Relaxed structures from a DFT study of O at the (10-12)[1-210] symmetric tilt grain boundary in hcp Ru

They can include metastable forms and reference structures, such as a clean host or a free molecule. Learned potentials proposed many of the starting structures, and made any amorphous part.

A bicrystal and its third vector (ORu128), relaxed in r2SCAN:
129
Lattice="5.4082 6.3328 -0.0075 -5.4082 6.3328 -0.0075 0 -0.0302 25.5032" pbc="T T T"
Ru 0.001 1.253 -0.002
Ru -2.704 3.846 0.007
Ru 0.001 3.845 0
Ru 2.706 3.846 0.007
Ru -2.704 7.589 -0.002
Ru 0.001 7.586 -0.001
Ru 2.706 7.589 -0.002
Ru 0.001 10.178 0
Ru -4.055 5.695 1.317
Ru -1.352 5.695 1.317
Ru 1.354 5.695 1.31
Ru 4.058 5.695 1.317
Ru -1.352 2.965 1.959
Ru 1.354 2.965 1.951
Ru -1.352 9.296 1.951
Ru 1.354 9.296 1.951
Ru 0.001 0.97 2.92
Ru -2.705 7.3 2.923
Ru 0.001 7.302 2.916
Ru 2.707 7.3 2.923
Ru 0.001 4.722 3.441
Ru 0.001 11.049 3.448
Ru -2.702 4.718 3.45
Ru 2.705 4.718 3.45
Ru -1.349 2.73 4.541
Ru 1.351 2.73 4.533
Ru -1.35 9.065 4.528
Ru 1.353 9.065 4.528
Ru -4.056 6.472 5.023
Ru -1.351 6.473 5.021
Ru 1.354 6.473 5.021
Ru 4.059 6.472 5.03
Ru -2.704 4.46 6.087
Ru 0.001 4.463 6.071
Ru 2.706 4.46 6.087
Ru 0.001 10.798 6.075
Ru 0.001 1.859 6.623
Ru -2.704 8.196 6.608
Ru 0.001 8.193 6.618
Ru 2.706 8.196 6.608
Ru -4.058 6.184 7.683
Ru -1.356 6.185 7.66
Ru 1.358 6.185 7.652
Ru 4.06 6.184 7.683
Ru -1.351 3.591 8.179
Ru 1.353 3.591 8.172
Ru -1.353 9.93 8.174
Ru 1.355 9.93 8.174
Ru 0.001 7.949 9.231
Ru 0.001 1.6 9.272
Ru -2.724 7.938 9.264
Ru 2.727 7.938 9.264
Ru 0.001 5.295 9.653
Ru -2.706 5.342 9.784
Ru 2.708 5.342 9.784
Ru 0.001 11.686 9.796
Ru -1.361 3.313 10.769
Ru 1.363 3.313 10.762
Ru -1.357 9.695 10.788
Ru 1.359 9.695 10.788
Ru -4.035 6.923 11.435
Ru 4.038 6.923 11.442
Ru -1.469 7.098 11.361
Ru 1.472 7.098 11.361
O 0.001 5.826 11.538
Ru 0.001 2.404 12.756
Ru -2.704 5.047 12.795
Ru 2.706 5.047 12.795
Ru -2.709 8.804 12.764
Ru 0.001 8.809 12.759
Ru 2.711 8.804 12.764
Ru 0.001 11.403 12.751
Ru 0.001 4.875 13.242
Ru -4.04 6.921 14.076
Ru 4.042 6.921 14.084
Ru -1.37 6.971 14.134
Ru 1.373 6.971 14.134
Ru -1.359 9.631 14.747
Ru 1.361 9.631 14.747
Ru -1.333 3.287 14.782
Ru 1.335 3.287 14.774
Ru -2.702 5.296 15.727
Ru 2.704 5.296 15.727
Ru 0.001 11.633 15.7
Ru 0.001 5.299 15.767
Ru 0.001 1.533 16.248
Ru -2.69 7.857 16.25
Ru 0.001 7.886 16.251
Ru 2.693 7.857 16.25
Ru -1.352 3.528 17.349
Ru 1.354 3.528 17.341
Ru -1.349 9.869 17.337
Ru 1.351 9.869 17.337
Ru -4.057 6.121 17.831
Ru 1.362 6.127 17.848
Ru 4.059 6.121 17.831
Ru -1.36 6.127 17.855
Ru 0.001 1.803 18.881
Ru -2.706 8.138 18.889
Ru 0.001 8.134 18.882
Ru 2.708 8.138 18.889
Ru -2.703 4.399 19.431
Ru 0.001 4.406 19.428
Ru 2.706 4.399 19.431
Ru 0.001 10.737 19.426
Ru -4.055 6.414 20.469
Ru -1.35 6.412 20.481
Ru 1.353 6.412 20.481
Ru 4.057 6.414 20.476
Ru -1.35 2.67 20.978
Ru 1.353 2.67 20.971
Ru -1.35 9.004 20.972
Ru 1.352 9.004 20.972
Ru -2.704 4.661 22.065
Ru 0.001 4.662 22.059
Ru 2.706 4.661 22.065
Ru 0.001 10.992 22.055
Ru 0.001 0.91 22.584
Ru -2.705 7.241 22.582
Ru 0.001 7.242 22.585
Ru 2.707 7.241 22.582
Ru -1.352 2.905 23.559
Ru 1.354 2.905 23.552
Ru -1.351 9.236 23.551
Ru 1.353 9.236 23.551
Ru -4.055 5.633 24.201
Ru -1.351 5.634 24.201
Ru 1.353 5.634 24.193
Ru 4.057 5.633 24.201
